Relaxed structures from a DFT study of MoOCl4 adsorbed on TiN(111), with a full layer of NH in the places of the next N

They can include metastable forms and reference structures, such as a clean host or a free molecule. Learned potentials proposed many of the starting structures, and made any amorphous part.

A slab (Cl4H12MoN48O13Ti48), relaxed in r2SCAN+rVV10 with the first 48 atoms held:
126
Lattice="10.3475 0 0 -5.1737 8.9612 0 0 0 31" pbc="T T F"
O 1.725 0 5
O 6.898 0 5
O -0.862 1.494 5
O 4.311 1.494 5
O 1.725 2.987 5
O 6.898 2.987 5
O -0.862 4.481 5
O 4.311 4.481 5
O -3.449 5.974 5
O 1.725 5.974 5
O -0.862 7.468 5
O 4.311 7.468 5
Ti 3.449 0 5.95
Ti 8.623 0 5.95
Ti 0.862 1.494 5.95
Ti 6.036 1.494 5.95
Ti -1.725 2.987 5.95
Ti 3.449 2.987 5.95
Ti 0.862 4.481 5.95
Ti 6.036 4.481 5.95
Ti -1.725 5.974 5.95
Ti 3.449 5.974 5.95
Ti -4.311 7.468 5.95
Ti 0.862 7.468 5.95
N 0 0 7.17
N 5.174 0 7.17
N 2.587 1.494 7.17
N 7.761 1.494 7.17
N 0 2.987 7.17
N 5.174 2.987 7.17
N -2.587 4.481 7.17
N 2.587 4.481 7.17
N 0 5.974 7.17
N 5.174 5.974 7.17
N -2.587 7.468 7.17
N 2.587 7.468 7.17
Ti 1.725 0 8.389
Ti 6.898 0 8.389
Ti -0.862 1.494 8.389
Ti 4.311 1.494 8.389
Ti 1.725 2.987 8.389
Ti 6.898 2.987 8.389
Ti -0.862 4.481 8.389
Ti 4.311 4.481 8.389
Ti -3.449 5.974 8.389
Ti 1.725 5.974 8.389
Ti -0.862 7.468 8.389
Ti 4.311 7.468 8.389
N 3.449 0.001 9.609
N 8.623 0.001 9.607
N 0.863 1.495 9.609
N 6.035 1.494 9.611
N -1.724 2.988 9.611
N 3.45 2.988 9.611
N 0.863 4.482 9.609
N 6.037 4.48 9.61
N -1.725 5.974 9.61
N 3.45 5.974 9.609
N -4.311 7.467 9.609
N 0.861 7.468 9.61
Ti -0.002 0.002 10.822
Ti 5.169 0.002 10.829
Ti 2.59 1.496 10.829
Ti 7.762 1.493 10.827
Ti 0.004 2.993 10.83
Ti 5.176 2.989 10.833
Ti -2.587 4.482 10.833
Ti 2.586 4.481 10.83
Ti -0.001 5.973 10.829
Ti 5.176 5.972 10.827
Ti -2.583 7.47 10.829
Ti 2.589 7.472 10.822
N 1.728 0.001 12.041
N 6.901 0.003 12.043
N 9.483 1.493 12.043
N 4.312 4.479 12.05
N -3.448 5.973 12.05
N 1.724 5.972 12.043
N 4.31 7.471 12.043
N 4.311 1.494 12.055
N 1.726 2.99 12.052
N 6.898 2.988 12.052
N -0.861 4.482 12.055
N -0.864 7.469 12.051
Ti 3.457 0.004 13.312
Ti 8.628 0.002 13.311
Ti 0.863 1.498 13.279
Ti 6.042 1.5 13.299
Ti -1.725 2.991 13.294
Ti 3.448 2.993 13.304
Ti 0.862 4.482 13.312
Ti 6.036 4.493 13.307
Ti -1.721 5.982 13.303
Ti 3.453 5.979 13.284
Ti -4.308 7.47 13.281
Ti 0.867 7.473 13.275
N 0.001 0.005 14.328
N 5.177 0 14.342
N 7.759 1.492 14.345
N 0 2.985 14.343
N 2.587 4.485 14.35
N 5.178 5.978 14.338
N -2.588 7.471 14.346
N 2.587 7.465 14.328
N 2.58 1.49 14.353
N 5.174 2.991 14.355
N -2.586 4.482 14.354
N 0.007 5.979 14.353
H 0.111 0.01 15.343
H 2.497 7.425 15.344
H 2.536 1.467 15.369
H 7.806 1.46 15.366
H -0.031 2.885 15.357
H 5.179 2.98 15.372
H 7.758 4.462 15.371
H 2.616 4.562 15.365
H 0.03 6.01 15.369
H 5.111 6.018 15.358
H -2.686 7.475 15.361
H 0.091 8.93 15.357
Cl 9.366 1.554 17.359
Cl 3.595 6.018 17.363
Cl -4.198 7.963 17.39
Cl 1.637 8.57 17.377
Mo 3.892 8.267 18.028
O 3.887 8.27 19.671

A slab (Cl4H12MoN48O13Ti48), relaxed in r2SCAN+rVV10 with the first 48 atoms held:
126
Lattice="10.3475 0 0 -5.1737 8.9612 0 0 0 31" pbc="T T F"
O 1.725 0 5
O 6.898 0 5
O -0.862 1.494 5
O 4.311 1.494 5
O 1.725 2.987 5
O 6.898 2.987 5
O -0.862 4.481 5
O 4.311 4.481 5
O -3.449 5.974 5
O 1.725 5.974 5
O -0.862 7.468 5
O 4.311 7.468 5
Ti 3.449 0 5.95
Ti 8.623 0 5.95
Ti 0.862 1.494 5.95
Ti 6.036 1.494 5.95
Ti -1.725 2.987 5.95
Ti 3.449 2.987 5.95
Ti 0.862 4.481 5.95
Ti 6.036 4.481 5.95
Ti -1.725 5.974 5.95
Ti 3.449 5.974 5.95
Ti -4.311 7.468 5.95
Ti 0.862 7.468 5.95
N 0 0 7.17
N 5.174 0 7.17
N 2.587 1.494 7.17
N 7.761 1.494 7.17
N 0 2.987 7.17
N 5.174 2.987 7.17
N -2.587 4.481 7.17
N 2.587 4.481 7.17
N 0 5.974 7.17
N 5.174 5.974 7.17
N -2.587 7.468 7.17
N 2.587 7.468 7.17
Ti 1.725 0 8.389
Ti 6.898 0 8.389
Ti -0.862 1.494 8.389
Ti 4.311 1.494 8.389
Ti 1.725 2.987 8.389
Ti 6.898 2.987 8.389
Ti -0.862 4.481 8.389
Ti 4.311 4.481 8.389
Ti -3.449 5.974 8.389
Ti 1.725 5.974 8.389
Ti -0.862 7.468 8.389
Ti 4.311 7.468 8.389
N 3.45 0.002 9.611
N 8.622 0.001 9.61
N 0.863 1.495 9.611
N 6.036 1.494 9.611
N -1.723 2.987 9.609
N 3.45 2.988 9.609
N 0.862 4.481 9.611
N 6.037 4.48 9.609
N -1.724 5.974 9.61
N 3.448 5.975 9.609
N -4.311 7.469 9.607
N 0.861 7.469 9.61
Ti 5.176 0.001 10.833
Ti 2.591 1.502 10.831
Ti 7.762 1.498 10.832
Ti -0.001 2.99 10.832
Ti 5.172 2.986 10.828
Ti -2.583 4.477 10.828
Ti 2.586 4.479 10.828
Ti 0.002 5.977 10.833
Ti 5.176 5.979 10.82
Ti -2.589 7.47 10.825
Ti 2.582 7.469 10.828
Ti -5.171 8.96 10.824
N -0.863 1.497 12.047
N 4.31 4.479 12.039
N -3.45 5.979 12.042
N -0.86 7.469 12.049
N 4.316 7.469 12.042
N -3.45 8.96 12.045
N 6.896 0.001 12.052
N 4.312 1.497 12.055
N 1.727 2.99 12.053
N 6.899 2.986 12.051
N -0.861 4.48 12.054
N 1.723 5.975 12.05
Ti 3.451 0.002 13.291
Ti 8.624 0.007 13.284
Ti 0.863 1.496 13.286
Ti 6.038 1.503 13.304
Ti -1.724 3 13.314
Ti 3.45 2.989 13.313
Ti 0.869 4.487 13.304
Ti 6.042 4.486 13.275
Ti -1.719 5.98 13.287
Ti 3.45 5.982 13.275
Ti -4.311 7.47 13.319
Ti 0.873 7.475 13.312
N -0.001 0.004 14.333
N 2.586 1.494 14.343
N 7.758 4.483 14.337
N 5.177 5.977 14.328
N -2.585 7.471 14.338
N 2.589 7.466 14.336
N 5.173 0 14.355
N 7.764 1.493 14.354
N 0.001 2.985 14.355
N 5.174 2.999 14.354
N 2.595 4.487 14.351
N -0.002 5.977 14.354
H 5.082 5.814 15.334
H 10.328 0.022 15.354
H 2.531 1.41 15.357
H 7.792 1.443 15.37
H 0.012 2.947 15.371
H 5.179 3.059 15.37
H 2.65 4.534 15.367
H 7.693 4.574 15.353
H -0.044 5.976 15.371
H -2.587 7.447 15.36
H 2.687 7.474 15.354
H -0.029 8.951 15.372
Cl 1.653 0.059 17.366
Cl 4.441 5.134 17.424
Cl -2.774 5.899 17.382
Cl 3.703 8.279 17.384
Mo 5.639 7.089 18.039
O 5.647 7.106 19.681

A slab (Cl4H12MoN48O13Ti48, net moment 1 μB), relaxed in r2SCAN+rVV10 with the first 48 atoms held:
126
Lattice="10.3475 0 0 -5.1737 8.9612 0 0 0 31" pbc="T T F"
O 1.725 0 5
O 6.898 0 5
O -0.862 1.494 5
O 4.311 1.494 5
O 1.725 2.987 5
O 6.898 2.987 5
O -0.862 4.481 5
O 4.311 4.481 5
O -3.449 5.974 5
O 1.725 5.974 5
O -0.862 7.468 5
O 4.311 7.468 5
Ti 3.449 0 5.95
Ti 8.623 0 5.95
Ti 0.862 1.494 5.95
Ti 6.036 1.494 5.95
Ti -1.725 2.987 5.95
Ti 3.449 2.987 5.95
Ti 0.862 4.481 5.95
Ti 6.036 4.481 5.95
Ti -1.725 5.974 5.95
Ti 3.449 5.974 5.95
Ti -4.311 7.468 5.95
Ti 0.862 7.468 5.95
N 0 0 7.17
N 5.174 0 7.17
N 2.587 1.494 7.17
N 7.761 1.494 7.17
N 0 2.987 7.17
N 5.174 2.987 7.17
N -2.587 4.481 7.17
N 2.587 4.481 7.17
N 0 5.974 7.17
N 5.174 5.974 7.17
N -2.587 7.468 7.17
N 2.587 7.468 7.17
Ti 1.725 0 8.389
Ti 6.898 0 8.389
Ti -0.862 1.494 8.389
Ti 4.311 1.494 8.389
Ti 1.725 2.987 8.389
Ti 6.898 2.987 8.389
Ti -0.862 4.481 8.389
Ti 4.311 4.481 8.389
Ti -3.449 5.974 8.389
Ti 1.725 5.974 8.389
Ti -0.862 7.468 8.389
Ti 4.311 7.468 8.389
N 3.449 0.001 9.609
N 8.623 0.001 9.607
N 0.863 1.495 9.61
N 6.036 1.494 9.611
N -1.724 2.988 9.611
N 3.45 2.988 9.611
N 0.863 4.482 9.609
N 6.037 4.48 9.61
N -1.725 5.974 9.611
N 3.45 5.974 9.609
N -4.311 7.467 9.609
N 0.861 7.468 9.61
Ti -0.002 0.002 10.823
Ti 5.169 0.002 10.83
Ti 2.59 1.496 10.829
Ti 7.762 1.493 10.828
Ti 0.004 2.993 10.83
Ti 5.176 2.989 10.833
Ti -2.587 4.481 10.833
Ti 2.586 4.481 10.83
Ti -0.001 5.973 10.829
Ti 5.176 5.972 10.828
Ti -2.584 7.47 10.83
Ti 2.589 7.472 10.823
N 1.728 0.001 12.042
N 6.901 0.003 12.044
N 9.484 1.493 12.044
N 4.312 4.479 12.05
N -3.448 5.973 12.05
N 1.724 5.972 12.043
N 4.31 7.471 12.044
N 4.311 1.494 12.055
N 1.726 2.99 12.052
N 6.898 2.988 12.052
N -0.861 4.482 12.054
N -0.864 7.469 12.051
Ti 3.456 0.005 13.309
Ti 8.628 0.002 13.31
Ti 0.863 1.498 13.279
Ti 6.042 1.5 13.298
Ti -1.724 2.991 13.294
Ti 3.449 2.993 13.302
Ti 0.862 4.482 13.31
Ti 6.036 4.492 13.306
Ti -1.721 5.982 13.301
Ti 3.453 5.979 13.283
Ti -4.308 7.47 13.281
Ti 0.867 7.473 13.276
N 0.001 0.004 14.33
N 5.177 0 14.342
N 7.759 1.493 14.345
N 0 2.985 14.343
N 2.587 4.485 14.349
N 5.177 5.978 14.339
N -2.588 7.471 14.347
N 2.587 7.466 14.329
N 2.581 1.49 14.353
N 5.174 2.991 14.355
N -2.587 4.482 14.354
N 0.007 5.979 14.353
H 0.103 0.01 15.345
H 2.503 7.42 15.345
H 2.539 1.469 15.369
H 7.801 1.46 15.366
H -0.028 2.892 15.358
H 5.178 2.979 15.372
H 7.758 4.463 15.37
H 2.614 4.557 15.365
H 0.028 6.006 15.369
H 5.115 6.018 15.358
H -2.679 7.474 15.361
H 0.084 8.932 15.357
Cl 9.383 1.554 17.381
Cl 3.553 6.028 17.387
Cl -4.215 7.94 17.413
Cl 1.631 8.604 17.397
Mo 3.879 8.273 18.057
O 3.873 8.277 19.701

A slab (Cl4H12MoN48O13Ti48, net moment 1 μB), relaxed in rev-vdW-DF2 with the first 48 atoms held:
126
Lattice="10.362 0 0 -5.181 8.9737 0 0 0 31.0434" pbc="T T F"
O 1.727 0 5.007
O 6.908 0 5.007
O -0.863 1.496 5.007
O 4.317 1.496 5.007
O 1.727 2.991 5.007
O 6.908 2.991 5.007
O -0.863 4.487 5.007
O 4.317 4.487 5.007
O -3.454 5.982 5.007
O 1.727 5.982 5.007
O -0.863 7.479 5.007
O 4.317 7.479 5.007
Ti 3.454 0 5.958
Ti 8.635 0 5.958
Ti 0.863 1.496 5.958
Ti 6.045 1.496 5.958
Ti -1.727 2.991 5.958
Ti 3.454 2.991 5.958
Ti 0.863 4.487 5.958
Ti 6.045 4.487 5.958
Ti -1.727 5.982 5.958
Ti 3.454 5.982 5.958
Ti -4.317 7.479 5.958
Ti 0.863 7.479 5.958
N 0 0 7.18
N 5.181 0 7.18
N 2.591 1.496 7.18
N 7.772 1.496 7.18
N 0 2.991 7.18
N 5.181 2.991 7.18
N -2.591 4.487 7.18
N 2.591 4.487 7.18
N 0 5.982 7.18
N 5.181 5.982 7.18
N -2.591 7.479 7.18
N 2.591 7.479 7.18
Ti 1.727 0 8.401
Ti 6.908 0 8.401
Ti -0.863 1.496 8.401
Ti 4.317 1.496 8.401
Ti 1.727 2.991 8.401
Ti 6.908 2.991 8.401
Ti -0.863 4.487 8.401
Ti 4.317 4.487 8.401
Ti -3.454 5.982 8.401
Ti 1.727 5.982 8.401
Ti -0.863 7.479 8.401
Ti 4.317 7.479 8.401
N 3.454 0.001 9.622
N 8.635 0.001 9.62
N 0.865 1.498 9.622
N 6.043 1.496 9.624
N -1.727 2.993 9.623
N 3.455 2.993 9.624
N 0.864 4.489 9.622
N 6.045 4.486 9.623
N -1.726 5.983 9.624
N 3.454 5.982 9.623
N -4.316 7.478 9.622
N 0.863 7.479 9.624
Ti -0.001 0.002 10.836
Ti 5.176 0.002 10.847
Ti 2.595 1.498 10.844
Ti 7.773 1.495 10.841
Ti 0.004 2.998 10.844
Ti 5.182 2.994 10.849
Ti -2.591 4.49 10.848
Ti 2.59 4.488 10.847
Ti 0.001 5.983 10.848
Ti 5.184 5.98 10.843
Ti -2.586 7.48 10.845
Ti 2.592 7.483 10.841
N 1.731 0.001 12.056
N 6.911 0.001 12.062
N 4.316 1.496 12.071
N 9.497 1.494 12.058
N 1.729 2.994 12.067
N 6.907 2.994 12.064
N -0.862 4.49 12.069
N 4.319 4.486 12.068
N -3.452 5.982 12.067
N 1.726 5.982 12.064
N -0.865 7.48 12.07
N 4.316 7.482 12.058
Ti 3.46 0.004 13.326
Ti 8.642 0.004 13.329
Ti 0.864 1.502 13.289
Ti 6.051 1.5 13.304
Ti -1.726 2.997 13.299
Ti 3.453 2.993 13.318
Ti 0.861 4.486 13.326
Ti 6.042 4.497 13.326
Ti -1.727 5.99 13.318
Ti 3.455 5.986 13.298
Ti -4.316 7.48 13.288
Ti 0.869 7.482 13.302
N 5.184 0.001 14.371
N 10.36 0.002 14.355
N 2.583 1.492 14.379
N 7.771 1.498 14.364
N 0.001 2.989 14.364
N 5.183 2.992 14.382
N -2.59 4.485 14.38
N 2.591 4.491 14.38
N 0.003 5.985 14.381
N 5.183 5.987 14.363
N -2.597 7.484 14.379
N 2.59 7.477 14.363
H 2.518 1.464 15.404
H 7.78 1.506 15.395
H -0.058 2.895 15.389
H 5.194 2.966 15.407
H 7.783 4.443 15.406
H 2.605 4.529 15.406
H 0.015 6.002 15.407
H 5.117 6.064 15.389
H -2.669 7.499 15.403
H 2.582 7.455 15.393
H -5.014 8.968 15.372
H 0.086 8.967 15.395
Cl 1.721 8.916 17.445
Cl -1.176 2.201 17.454
Cl 3.974 6.626 17.456
Cl -4.081 8.886 17.478
Mo 3.991 8.9 18.122
O 3.982 8.901 19.779

A slab (Cl4H12MoN48O13Ti48, net moment 1 μB), relaxed in vdW-DF2 with the first 48 atoms held:
126
Lattice="10.6041 0 0 -5.3021 9.1834 0 0 0 31.7688" pbc="T T F"
O 1.768 0 5.124
O 7.069 0 5.124
O -0.883 1.531 5.124
O 4.418 1.531 5.124
O 1.768 3.061 5.124
O 7.069 3.061 5.124
O -0.883 4.592 5.124
O 4.418 4.592 5.124
O -3.535 6.122 5.124
O 1.768 6.122 5.124
O -0.883 7.653 5.124
O 4.418 7.653 5.124
Ti 3.534 0 6.098
Ti 8.837 0 6.098
Ti 0.883 1.531 6.098
Ti 6.186 1.531 6.098
Ti -1.768 3.061 6.098
Ti 3.534 3.061 6.098
Ti 0.883 4.592 6.098
Ti 6.186 4.592 6.098
Ti -1.768 6.122 6.098
Ti 3.534 6.122 6.098
Ti -4.418 7.653 6.098
Ti 0.883 7.653 6.098
N 0 0 7.348
N 5.302 0 7.348
N 2.651 1.531 7.348
N 7.953 1.531 7.348
N 0 3.061 7.348
N 5.302 3.061 7.348
N -2.651 4.592 7.348
N 2.651 4.592 7.348
N 0 6.122 7.348
N 5.302 6.122 7.348
N -2.651 7.653 7.348
N 2.651 7.653 7.348
Ti 1.768 0 8.597
Ti 7.069 0 8.597
Ti -0.883 1.531 8.597
Ti 4.418 1.531 8.597
Ti 1.768 3.061 8.597
Ti 7.069 3.061 8.597
Ti -0.883 4.592 8.597
Ti 4.418 4.592 8.597
Ti -3.535 6.122 8.597
Ti 1.768 6.122 8.597
Ti -0.883 7.653 8.597
Ti 4.418 7.653 8.597
N 3.535 0.001 9.846
N 8.836 0.001 9.844
N 0.885 1.533 9.846
N 6.185 1.531 9.848
N -1.767 3.063 9.847
N 3.535 3.062 9.848
N 0.885 4.594 9.846
N 6.187 4.591 9.846
N -1.767 6.123 9.848
N 3.535 6.122 9.847
N -4.417 7.652 9.846
N 0.883 7.653 9.848
Ti 5.295 0.002 11.099
Ti 10.6 0.002 11.088
Ti 2.657 1.53 11.097
Ti 7.956 1.528 11.093
Ti 0.004 3.069 11.096
Ti 5.304 3.067 11.102
Ti 2.648 4.592 11.101
Ti 7.95 4.595 11.101
Ti 0.002 6.121 11.102
Ti 5.307 6.118 11.095
Ti -2.645 7.657 11.098
Ti 2.654 7.66 11.094
N 1.772 0.001 12.333
N 7.071 0.001 12.339
N 4.416 1.531 12.349
N 9.719 1.529 12.335
N 1.769 3.064 12.345
N 7.068 3.064 12.342
N -0.882 4.594 12.347
N 4.42 4.591 12.347
N -3.533 6.121 12.346
N 1.766 6.121 12.343
N -0.886 7.654 12.349
N 4.417 7.656 12.335
Ti 3.542 0.005 13.649
Ti 0.885 1.539 13.601
Ti 6.192 1.535 13.614
Ti -1.766 3.067 13.611
Ti 3.535 3.062 13.633
Ti 0.882 4.591 13.648
Ti -1.768 6.13 13.633
Ti 3.536 6.125 13.612
Ti -4.417 7.654 13.601
Ti 0.89 7.657 13.618
Ti 8.843 0.005 13.65
Ti 6.184 4.601 13.65
N 5.305 0.001 14.685
N 10.603 0.001 14.662
N 2.644 1.527 14.692
N 7.954 1.532 14.673
N 0.002 3.059 14.675
N 5.305 3.061 14.695
N -2.65 4.589 14.694
N 2.651 4.596 14.694
N 0.003 6.124 14.696
N 5.304 6.127 14.677
N -2.658 7.659 14.693
N 2.651 7.654 14.675
H 5.376 0 15.704
H 2.58 1.506 15.712
H 7.941 1.55 15.697
H -0.049 2.988 15.696
H 5.315 3.032 15.716
H 7.972 4.548 15.715
H 2.667 4.625 15.715
H 0.011 6.142 15.717
H 5.255 6.197 15.698
H 2.653 7.631 15.698
H -2.718 7.674 15.713
H -5.16 9.18 15.675
Cl 7.067 0.061 17.84
Cl 1.119 0.074 17.874
Cl -1.226 2.393 17.858
Cl 4.09 6.927 17.855
Mo 9.386 0.068 18.547
O 9.376 0.067 20.225
